Relaxed structures: Au on InP(001)

The contact is strained to fit the semiconductor's face, in one or more orientations, and the learned potential PET-MAD chose the terminations. DFT then relaxed each cell, with the semiconductor's middle held.

A periodic cell with two interfaces (Au56In32P28), relaxed in r2SCAN:
116
Lattice="8.349 0 0 0 8.349 0 0.0092 -4.155 36.9302" pbc="T T T"
P 0 2.087 0
P 4.175 2.087 0
P 0 6.262 0
P 4.175 6.262 0
In 2.087 2.087 1.476
In 6.262 2.087 1.476
In 2.087 6.262 1.476
In 6.262 6.262 1.476
P 2.087 0 2.952
P 6.262 0 2.952
P 2.087 4.175 2.952
P 6.262 4.175 2.952
In 4.175 0 4.428
In 8.349 0 4.428
In 4.175 4.175 4.428
In 8.349 4.175 4.428
P 4.175 2.087 5.914
P 8.35 2.087 5.914
P 4.175 6.262 5.914
P 8.349 6.262 5.914
In 2.088 2.089 7.405
In 6.262 2.089 7.405
In 2.088 6.263 7.404
In 6.262 6.264 7.404
P 2.089 0.002 8.894
P 6.264 0.002 8.894
P 2.089 4.176 8.894
P 6.263 4.177 8.894
In 0.002 0.003 10.438
In 4.177 0.003 10.438
In 0.002 4.181 10.438
In 4.177 4.181 10.438
Au 0.004 2.093 12.266
Au 4.178 2.093 12.266
Au 0.004 6.267 12.267
Au 4.178 6.267 12.267
Au 2.091 0.009 12.481
Au 6.265 0.007 12.481
Au 2.091 4.179 12.481
Au 6.266 4.177 12.481
Au 0.005 0.006 14.446
Au 4.18 0.006 14.446
Au 0.005 4.182 14.446
Au 4.18 4.182 14.446
Au 2.092 2.095 14.478
Au 6.267 2.093 14.478
Au 2.092 6.269 14.476
Au 6.267 6.268 14.476
Au 2.094 0.007 16.474
Au 6.268 0.007 16.474
Au 0.006 2.095 16.482
Au 4.181 2.095 16.482
Au 2.094 4.183 16.474
Au 6.268 4.182 16.474
Au 0.007 6.269 16.481
Au 4.181 6.269 16.481
Au 2.095 -2.079 18.5
Au 6.269 -2.08 18.5
Au 0.008 0.007 18.483
Au 4.182 0.008 18.483
Au 2.095 2.095 18.499
Au 6.269 2.095 18.499
Au 0.008 4.183 18.483
Au 4.182 4.183 18.483
Au 0.008 -2.08 20.499
Au 4.182 -2.08 20.499
Au 2.096 0.007 20.505
Au 6.27 0.007 20.505
Au 0.008 2.095 20.498
Au 4.183 2.095 20.499
Au 2.096 4.182 20.505
Au 6.27 4.182 20.505
Au 2.096 -2.08 22.523
Au 6.269 -2.08 22.523
Au 0.009 0.007 22.492
Au 4.183 0.007 22.493
Au 2.096 2.094 22.522
Au 6.27 2.094 22.522
Au 0.008 4.181 22.492
Au 4.182 4.181 22.494
Au 2.095 0.008 24.482
Au 6.272 0.008 24.482
Au 2.093 4.182 24.482
Au 6.271 4.182 24.482
Au 0.008 -2.08 24.692
Au 4.182 -2.08 24.691
Au 0.008 2.094 24.692
Au 4.182 2.094 24.691
In 2.096 -2.076 26.515
In 6.269 -2.076 26.515
In 2.096 2.099 26.515
In 6.269 2.098 26.515
P 2.096 0.012 28.053
P 6.27 0.012 28.053
P 2.096 4.187 28.053
P 6.27 4.187 28.053
In 0.009 0.017 29.537
In 4.183 0.017 29.537
In 0.009 4.192 29.537
In 4.183 4.192 29.537
P 0.009 -2.07 31.022
P 4.184 -2.07 31.022
P 0.009 2.105 31.021
P 4.184 2.105 31.022
In 2.096 -2.068 32.503
In 6.271 -2.068 32.503
In 2.096 2.107 32.503
In 6.271 2.107 32.503
P 2.096 0.019 33.978
P 6.271 0.019 33.978
P 2.096 4.194 33.978
P 6.271 4.194 33.978
In 0.009 0.019 35.454
In 4.184 0.019 35.454
In 0.009 4.194 35.454
In 4.184 4.194 35.454

A periodic cell with two interfaces (Au53In35P28), relaxed in r2SCAN:
116
Lattice="8.349 0 0 0 8.349 0 0.6935 2.8798 37.0149" pbc="T T T"
P 0 2.087 0
P 4.175 2.087 0
P 0 6.262 0
P 4.175 6.262 0
In 2.087 2.087 1.476
In 6.262 2.087 1.476
In 2.087 6.262 1.476
In 6.262 6.262 1.476
P 2.087 4.175 2.952
P 6.262 4.175 2.952
P 2.087 8.349 2.952
P 6.262 8.349 2.952
In 4.175 4.174 4.428
In 8.349 4.174 4.428
In 4.175 8.349 4.428
In 8.349 8.349 4.428
P 4.173 2.091 5.921
P 8.355 2.084 5.896
P 4.165 6.259 5.919
P 8.356 6.267 5.893
In 2.074 2.078 7.401
In 6.28 2.077 7.385
In 2.069 6.279 7.407
In 6.277 6.284 7.373
P 2.027 4.176 8.881
P 6.381 4.189 8.855
P 2.029 8.357 8.901
P 6.258 8.35 8.883
In 4.227 4.17 10.202
In 4.139 8.345 10.385
In 8.299 8.338 10.507
In 8.386 4.129 10.566
Au 6.77 2.081 11.777
Au 6.777 6.245 11.797
Au 3.92 2.236 12.026
Au 3.952 6.111 12.037
Au 1.161 6.376 12.086
Au 1.128 1.892 12.163
Au 5.209 8.367 13.087
Au 5.565 4.139 13.466
Au 8.337 4.151 13.514
In 2.747 4.193 13.958
Au 2.708 1.405 14.404
Au 2.696 6.982 14.382
In 7.027 6.827 14.518
Au 6.973 1.629 14.559
Au 0.71 2.842 15.944
Au 4.767 2.853 15.912
Au 0.704 5.588 15.937
Au 4.826 5.606 15.89
Au 0.635 8.391 15.864
Au 4.8 8.396 15.933
Au 6.907 4.22 17.327
Au 2.732 1.432 17.43
Au 6.915 1.442 17.433
Au 2.749 4.223 17.422
Au 2.737 7.015 17.408
Au 6.914 7.005 17.459
Au 0.646 2.836 18.914
Au 4.841 2.838 18.912
Au 0.659 5.616 18.92
Au 4.834 5.61 18.915
Au 0.662 8.396 18.944
Au 4.839 8.397 18.925
Au 2.758 4.234 20.406
Au 6.935 4.237 20.409
Au 2.773 7.01 20.418
Au 6.921 7.006 20.43
Au 2.759 9.786 20.407
Au 6.928 9.785 20.411
Au 0.672 2.837 21.853
Au 4.851 2.843 21.863
Au 0.681 5.638 21.893
Au 4.857 5.624 21.921
Au 0.676 8.387 21.911
Au 4.85 8.404 21.914
Au 2.75 4.226 23.414
Au 6.972 4.227 23.435
Au 2.745 9.801 23.419
Au 6.962 9.8 23.429
Au 2.805 7.014 23.522
Au 6.918 7.017 23.517
In 4.86 2.851 24.845
Au 0.689 5.584 24.899
Au 0.692 8.418 24.924
Au 0.687 2.823 24.988
Au 4.863 5.603 25.028
Au 4.86 8.456 25.033
In 2.709 5.024 26.634
In 7.012 5.011 26.632
In 2.707 9.096 26.627
In 7.011 9.089 26.621
P 2.789 2.883 28.093
P 6.962 2.873 28.095
P 2.771 7.061 28.208
P 6.978 7.054 28.203
In 0.699 2.879 29.596
In 4.873 2.879 29.602
In 4.875 7.055 29.649
In 0.698 7.053 29.685
P 0.695 4.943 31.113
P 4.87 4.955 31.104
P 0.695 9.164 31.113
P 4.869 9.154 31.105
In 2.781 4.967 32.587
In 6.955 4.967 32.587
In 2.781 9.142 32.587
In 6.955 9.142 32.587
P 2.781 2.88 34.063
P 6.955 2.88 34.063
P 2.781 7.054 34.063
P 6.955 7.054 34.063
In 0.694 2.88 35.539
In 4.868 2.88 35.539
In 0.694 7.054 35.539
In 4.868 7.054 35.539

A periodic cell with two interfaces (Au72In40P35), relaxed in r2SCAN:
147
Lattice="4.1745 4.1745 0 -12.5235 8.349 0 -2.4066 4.3247 37.5245" pbc="T T T"
P 0 2.087 0
P -8.349 6.262 0
P -4.175 6.262 0
P 0 6.262 0
P -8.349 10.436 0
In -2.087 2.087 1.476
In -6.262 6.262 1.476
In -2.087 6.262 1.476
In -10.436 10.436 1.476
In -6.262 10.436 1.476
P -2.087 4.175 2.952
P 2.087 4.175 2.952
P -10.436 8.349 2.952
P -6.262 8.349 2.952
P -2.087 8.349 2.952
In -4.175 4.175 4.428
In 0 4.175 4.428
In -8.349 8.349 4.428
In -4.174 8.349 4.428
In -8.349 12.523 4.428
P -0.038 2.088 5.91
P -8.341 6.26 5.879
P -4.152 6.26 5.911
P 0.024 6.263 5.914
P -8.366 10.434 5.9
In -6.251 10.415 7.337
In -2.097 2.094 7.448
In -6.264 6.26 7.355
In -2.05 6.261 7.392
In -10.474 10.435 7.361
P -10.432 8.318 8.819
P -6.261 8.346 8.834
P 2.093 4.134 8.903
P -2.072 4.207 8.939
P -2.089 8.37 8.866
In -8.36 8.451 10.342
In -8.29 12.086 10.339
In -4.206 4.609 10.378
In -4.184 8.298 10.373
In 0.03 4.084 10.468
Au -4.637 6.512 12.416
Au -8.124 10.216 12.413
Au -7.41 7.272 12.641
Au -10.172 8.086 12.603
Au -5.332 9.452 12.604
Au -10.942 10.847 12.624
Au -1.19 3.167 12.749
Au 0.945 5.262 12.745
Au -1.845 5.918 12.74
Au -2.56 8.672 12.691
Au -8.8 13 12.796
Au -3.96 3.748 12.881
Au -5.763 7.786 15.014
Au -6.494 10.566 15.005
Au -8.543 8.513 15.064
Au -11.317 9.197 15.142
Au -3.699 9.897 15.141
Au -9.261 11.264 15.075
Au 0.485 3.634 15.224
Au -2.309 4.326 15.241
Au -5.105 5.04 15.193
Au 2.557 5.712 15.221
Au -3.019 7.101 15.159
Au -0.243 6.411 15.29
Au -4.169 8.271 17.544
Au -6.923 8.97 17.484
Au -9.702 9.669 17.51
Au -4.85 11.057 17.486
Au -7.621 11.741 17.484
Au -3.475 5.514 17.637
Au -6.244 6.208 17.573
Au 1.403 6.906 17.645
Au -1.395 7.597 17.644
Au -12.493 10.365 17.57
Au -10.41 12.452 17.577
Au -0.695 4.808 17.651
Au -7.395 7.367 19.935
Au -5.29 9.438 19.932
Au -8.081 10.144 19.887
Au -10.881 10.852 19.934
Au -5.997 12.229 19.879
Au -8.783 12.947 19.929
Au -1.155 3.211 20.02
Au 0.945 5.309 19.997
Au -2.527 8.77 20.009
Au -1.842 5.989 20.07
Au -4.63 6.682 20.053
Au 0.235 8.096 20.066
Au -8.539 8.559 22.313
Au -11.322 9.25 22.299
Au -6.464 10.626 22.273
Au -9.233 11.351 22.281
Au -12.025 12.078 22.347
Au -2.99 7.186 22.444
Au -3.666 9.945 22.391
Au -9.959 14.148 22.384
Au -2.304 4.387 22.499
Au -5.096 5.114 22.533
Au -0.186 6.517 22.463
Au -5.787 7.866 22.474
Au -12.398 10.457 24.673
Au -4.926 11.144 24.678
Au -9.721 9.746 24.756
Au -7.619 11.861 24.788
Au -10.371 12.522 24.783
Au -0.616 4.897 24.862
Au -3.386 5.571 24.912
Au -1.376 7.674 24.909
Au -4.184 8.337 24.936
Au -6.946 9.101 24.925
Au -6.337 6.274 25.103
Au 1.543 6.965 25.143
In -4.054 10.545 27.146
In -8.532 10.56 27.053
In -4.599 6.458 27.185
In -0.238 6.451 27.163
In -9.119 14.802 27.174
P -8.631 8.495 28.611
P -8.692 12.659 28.588
P -4.468 8.527 28.698
P -0.326 8.525 28.692
P -12.854 12.694 28.667
In -10.748 12.637 30.138
In -6.582 12.687 30.077
In -2.405 4.335 30.165
In -6.586 8.54 30.157
In -2.395 8.499 30.187
P -2.406 6.411 31.644
P -10.756 10.564 31.615
P -6.582 10.626 31.615
P -2.405 10.611 31.626
P -10.753 14.744 31.613
In -4.494 6.412 33.097
In -0.319 6.412 33.097
In -8.668 10.586 33.097
In -4.494 10.586 33.097
In -8.668 14.761 33.097
P -8.668 8.499 34.573
P -4.494 8.499 34.573
P -0.319 8.499 34.573
P -12.843 12.674 34.573
P -8.668 12.674 34.573
In -2.407 4.325 36.049
In -6.581 8.499 36.049
In -2.407 8.499 36.049
In -10.756 12.674 36.049
In -6.581 12.674 36.049

A periodic cell with two interfaces (Au72In40P35), relaxed in r2SCAN:
147
Lattice="4.1745 8.349 0 -8.349 4.1745 0 3.4187 -1.2773 37.4597" pbc="T T T"
P -4.175 2.087 0
P 0 2.087 0
P -4.175 6.262 0
P 0 6.262 0
P -4.175 10.436 0
In -2.087 2.087 1.476
In -6.262 6.262 1.476
In -2.087 6.262 1.476
In 2.087 6.262 1.476
In -2.087 10.436 1.476
P -6.262 4.175 2.952
P -2.087 4.175 2.952
P 2.087 4.175 2.952
P -2.087 8.349 2.952
P 2.087 8.349 2.952
In -4.175 4.175 4.428
In 0 4.175 4.428
In -4.175 8.349 4.428
In 0 8.349 4.428
In 4.174 8.349 4.428
P 0.028 2.096 5.911
P -4.123 6.268 5.916
P 0.005 6.255 5.903
P -4.189 10.439 5.907
P -0.015 10.443 5.882
In -2.098 2.127 7.337
In -6.21 6.217 7.378
In -2.039 6.25 7.426
In 2.072 6.266 7.397
In -2.099 10.484 7.361
P -1.983 8.403 8.846
P 2.048 8.404 8.823
P -6.215 4.169 8.913
P -2.135 4.163 8.902
P 2.152 4.164 8.919
In -0.038 3.667 10.298
In 4.148 8.479 10.304
In -3.985 8.274 10.4
In 0.029 8.783 10.438
In -4.18 4.006 10.553
Au 2.035 5.917 10.892
Au -0.068 1.878 12.365
Au -3.066 2.172 12.385
Au -5.473 5.547 12.541
Au -1.699 10.907 12.496
Au -2.651 5.2 12.628
Au 3.852 7.105 12.6
Au -2.181 8.025 12.586
Au 0.191 4.778 12.749
Au 0.696 7.54 12.712
Au 3.27 4.18 12.837
Au 2.441 8.891 14.532
Au 1.177 0.127 14.563
Au -1.423 3.369 14.59
Au 1.528 2.98 14.668
Au -4.278 3.81 14.672
Au 2.022 5.962 14.738
Au -0.49 9.262 14.675
Au -3.353 9.735 14.726
Au -1.008 6.369 14.765
Au -3.858 6.748 14.792
Au -0.113 1.756 16.655
Au -3.001 2.158 16.7
Au 3.225 4.259 16.729
Au 0.296 4.661 16.697
Au -2.621 5.062 16.747
Au -5.559 5.497 16.718
Au 3.679 7.23 16.682
Au 0.757 7.612 16.7
Au -1.747 10.963 16.716
Au -2.2 8.035 16.771
Au 1.148 0.099 18.739
Au 1.984 5.909 18.728
Au 2.419 8.854 18.717
Au -0.516 9.266 18.741
Au -3.465 9.697 18.741
Au 1.54 2.996 18.752
Au -1.35 3.425 18.752
Au -4.287 3.852 18.77
Au -0.932 6.329 18.758
Au -3.888 6.755 18.782
Au 0.745 7.57 20.725
Au -1.814 10.958 20.748
Au 2.783 1.378 20.844
Au -0.068 1.708 20.797
Au -3.01 2.171 20.756
Au 3.181 4.246 20.821
Au 0.33 4.618 20.808
Au -2.626 5.077 20.811
Au 3.643 7.168 20.77
Au -2.25 8.008 20.759
Au -0.939 6.35 22.723
Au -0.559 9.265 22.676
Au -1.27 3.27 22.786
Au -4.366 3.833 22.766
Au 4.832 5.522 22.806
Au 2.387 8.765 22.779
Au 1.123 0.09 22.928
Au 1.933 5.864 22.855
Au -3.935 6.797 22.885
Au 1.597 2.89 23.124
Au -2.549 4.964 24.632
Au -3.227 2.176 24.746
Au -2.142 8.05 24.74
Au 0.711 7.638 24.829
Au 0.215 4.534 24.894
Au 3.598 7.133 24.938
Au -1.865 10.886 24.905
Au 2.994 1.227 25.129
Au -0.388 1.605 25.143
Au 3.218 4.295 25.141
Au -1.024 6.279 26.668
In 5.143 5.089 26.963
In 1.795 9.138 26.977
In 1.27 0.848 27.147
In -3.537 4.92 27.159
In 1.555 4.941 27.211
P -2.89 2.844 28.545
P -2.84 7.128 28.486
P 1.408 7.125 28.576
P 5.469 7.067 28.585
P 1.329 2.89 28.712
In -0.752 7.09 30.017
In 3.449 2.869 30.12
In -0.819 2.958 30.072
In 3.44 7.094 30.136
In -0.769 11.166 30.058
P 3.427 0.753 31.546
P -0.762 5.028 31.546
P -0.763 0.856 31.563
P 3.427 4.98 31.57
P -0.762 9.127 31.565
In 1.332 0.81 33.032
In -2.843 4.984 33.032
In 1.332 4.984 33.032
In 5.506 4.984 33.032
In 1.332 9.159 33.032
P -2.843 2.897 34.508
P 1.332 2.897 34.508
P -2.843 7.072 34.508
P 1.332 7.072 34.508
P 5.506 7.072 34.508
In -4.93 2.897 35.984
In -0.756 2.897 35.984
In 3.419 2.897 35.984
In -0.756 7.072 35.984
In 3.419 7.072 35.984
